Relaxed crystal structures

Sr3LaO4 (Pm-3m), relaxed in r2SCAN+rVV10:
{"group": "Pm-3m", "cell": {"a": 5.125}, "sites": [["La", "1a", 0, 0, 0], ["Sr", "3c", 0, 0.5, 0.5], ["O", "1b", 0.5, 0.5, 0.5], ["O", "3d", 0.5, 0, 0]]}

Ba4Sr3LaO8 (I4/mmm), relaxed in r2SCAN+rVV10:
{"group": "I4/mmm", "cell": {"a": 7.542, "c": 10.699}, "sites": [["La", "2a", 0, 0, 0], ["Sr", "2b", 0, 0, 0.5], ["Sr", "4c", 0, 0.5, 0], ["Ba", "8f", 0.25, 0.25, 0.25], ["O", "8h", 0.2429, 0.2429, 0], ["O", "4e", 0, 0, 0.234], ["O", "4d", 0, 0.5, 0.25]]}

Sr5LaSn4O14 (Cm), relaxed in r2SCAN+rVV10:
{"group": "Cm", "cell": {"a": 5.767, "b": 20.827, "c": 5.797, "beta": 89.95}, "sites": [["La", "2a", 0.9971, 0, 0.044], ["Sr", "2a", 0.505, 0, 0.5338], ["Sr", "4b", -0.0081, 0.1886, 0.9714], ["Sr", "4b", 0.5092, 0.1886, 0.4686], ["Sn", "4b", 0.0028, 0.0996, 0.5033], ["Sn", "4b", 0.4994, 0.0995, 0], ["O", "2a", 0.0675, 0, 0.4761], ["O", "2a", 0.4197, 0, 0.987], ["O", "4b", 0.7207, 0.0814, 0.2813], ["O", "4b", 0.7937, 0.0807, 0.794], ["O", "4b", 0.2927, 0.1104, 0.7105], ["O", "4b", 0.208, 0.1087, 0.2088], ["O", "4b", 0.939, 0.1973, 0.5214], ["O", "4b", 0.5598, 0.1973, 0.0213]]}

SrLaTe2 (P4/mmm), relaxed in r2SCAN+rVV10:
{"group": "P4/mmm", "cell": {"a": 4.618, "c": 6.549}, "sites": [["La", "1a", 0, 0, 0], ["Sr", "1d", 0.5, 0.5, 0.5], ["Te", "1c", 0.5, 0.5, 0], ["Te", "1b", 0, 0, 0.5]]}

BaSr2La3Te6 (P4/mmm), relaxed in r2SCAN+rVV10:
{"group": "P4/mmm", "cell": {"a": 4.662, "c": 19.771}, "sites": [["Ba", "1a", 0, 0, 0], ["Sr", "2g", 0, 0, 0.3352], ["La", "2h", 0.5, 0.5, 0.1671], ["La", "1d", 0.5, 0.5, 0.5], ["Te", "1c", 0.5, 0.5, 0], ["Te", "2g", 0, 0, 0.1714], ["Te", "2h", 0.5, 0.5, 0.3341], ["Te", "1b", 0, 0, 0.5]]}

BaSr2La3Te6 (P-4m2), relaxed in r2SCAN+rVV10:
{"group": "P-4m2", "cell": {"a": 6.599, "c": 19.805}, "sites": [["Ba", "1a", 0, 0, 0], ["Ba", "1b", 0.5, 0.5, 0], ["La", "2g", 0, 0.5, 0.1722], ["Sr", "2g", 0, 0.5, 0.8328], ["La", "2e", 0, 0, 0.3385], ["Sr", "2f", 0.5, 0.5, 0.3357], ["La", "2g", 0, 0.5, 0.4984], ["Te", "2g", 0, 0.5, 0.0044], ["Te", "2e", 0, 0, 0.1735], ["Te", "2f", 0.5, 0.5, 0.1722], ["Te", "2g", 0, 0.5, 0.3353], ["Te", "2g", 0, 0.5, 0.6644], ["Te", "1c", 0.5, 0.5, 0.5], ["Te", "1d", 0, 0, 0.5]]}

BaSr2La3Te6 (P-4m2), relaxed in PBEsol:
{"group": "P-4m2", "cell": {"a": 6.527, "c": 19.589}, "sites": [["Ba", "1a", 0, 0, 0], ["Ba", "1b", 0.5, 0.5, 0], ["La", "2g", 0, 0.5, 0.1724], ["Sr", "2g", 0, 0.5, 0.8326], ["La", "2e", 0, 0, 0.3389], ["Sr", "2f", 0.5, 0.5, 0.336], ["La", "2g", 0, 0.5, 0.4989], ["Te", "2g", 0, 0.5, 0.0053], ["Te", "2e", 0, 0, 0.1736], ["Te", "2f", 0.5, 0.5, 0.172], ["Te", "2g", 0, 0.5, 0.3354], ["Te", "2g", 0, 0.5, 0.6645], ["Te", "1c", 0.5, 0.5, 0.5], ["Te", "1d", 0, 0, 0.5]]}

Sr2ScGaSiO3 (P4/nmm), relaxed in r2SCAN+rVV10:
{"group": "P4/nmm", "origin": 2, "cell": {"a": 4.074, "c": 16.084}, "sites": [["Sr", "2c", 0.75, 0.75, 0.1981], ["Sr", "2c", 0.75, 0.75, 0.4164], ["Sc", "2c", 0.25, 0.25, 0.3123], ["O", "4f", 0.25, 0.75, 0.2932], ["O", "2c", 0.25, 0.25, 0.4351], ["Ga", "2a", 0.25, 0.75, 0], ["Si", "2c", 0.25, 0.25, 0.0948]]}

BaSr2La2YTe6 (P-4m2), relaxed in r2SCAN+rVV10:
{"group": "P-4m2", "cell": {"a": 6.547, "c": 19.636}, "sites": [["Ba", "1a", 0, 0, 0], ["Ba", "1b", 0.5, 0.5, 0], ["Y", "2g", 0, 0.5, 0.1721], ["Sr", "2g", 0, 0.5, 0.8345], ["La", "2e", 0, 0, 0.3382], ["Sr", "2f", 0.5, 0.5, 0.3354], ["La", "2g", 0, 0.5, 0.4968], ["Te", "2g", 0, 0.5, 0.0116], ["Te", "2e", 0, 0, 0.173], ["Te", "2f", 0.5, 0.5, 0.1718], ["Te", "2g", 0, 0.5, 0.3298], ["Te", "2g", 0, 0.5, 0.6647], ["Te", "1c", 0.5, 0.5, 0.5], ["Te", "1d", 0, 0, 0.5]]}

BaSr2La2ThTe6 (P-4m2), relaxed in r2SCAN+rVV10:
{"group": "P-4m2", "cell": {"a": 6.551, "c": 19.686}, "sites": [["Ba", "1a", 0, 0, 0], ["Ba", "1b", 0.5, 0.5, 0], ["Th", "2g", 0, 0.5, 0.1725], ["Sr", "2g", 0, 0.5, 0.8341], ["La", "2e", 0, 0, 0.3364], ["Sr", "2f", 0.5, 0.5, 0.3352], ["La", "2g", 0, 0.5, 0.4975], ["Te", "2g", 0, 0.5, 0.0078], ["Te", "2e", 0, 0, 0.1723], ["Te", "2f", 0.5, 0.5, 0.1718], ["Te", "2g", 0, 0.5, 0.3338], ["Te", "2g", 0, 0.5, 0.6647], ["Te", "1c", 0.5, 0.5, 0.5], ["Te", "1d", 0, 0, 0.5]]}

BaSr2La2YTe6 (P-3m1), relaxed in r2SCAN+rVV10:
{"group": "P-3m1", "cell": {"a": 4.634, "c": 22.683}, "sites": [["Ba", "1a", 0, 0, 0], ["Sr", "2d", "1/3", "2/3", 0.1795], ["La", "2d", "1/3", "2/3", 0.6495], ["Y", "1b", 0, 0, 0.5], ["Te", "2d", "1/3", "2/3", 0.9047], ["Te", "2c", 0, 0, 0.2662], ["Te", "2d", "1/3", "2/3", 0.4295]]}

BaSr2La2YTe6 (R-3m), relaxed in r2SCAN+rVV10:
{"group": "R-3m", "cell": {"a": 4.61, "c": 69.571}, "sites": [["Y", "3a", 0, 0, 0], ["Ba", "3b", 0, 0, 0.5], ["La", "6c", 0, 0, 0.0527], ["Sr", "6c", 0, 0, 0.2255], ["Te", "6c", 0, 0, 0.3089], ["Te", "6c", 0, 0, 0.4129], ["Te", "6c", 0, 0, 0.1355]]}
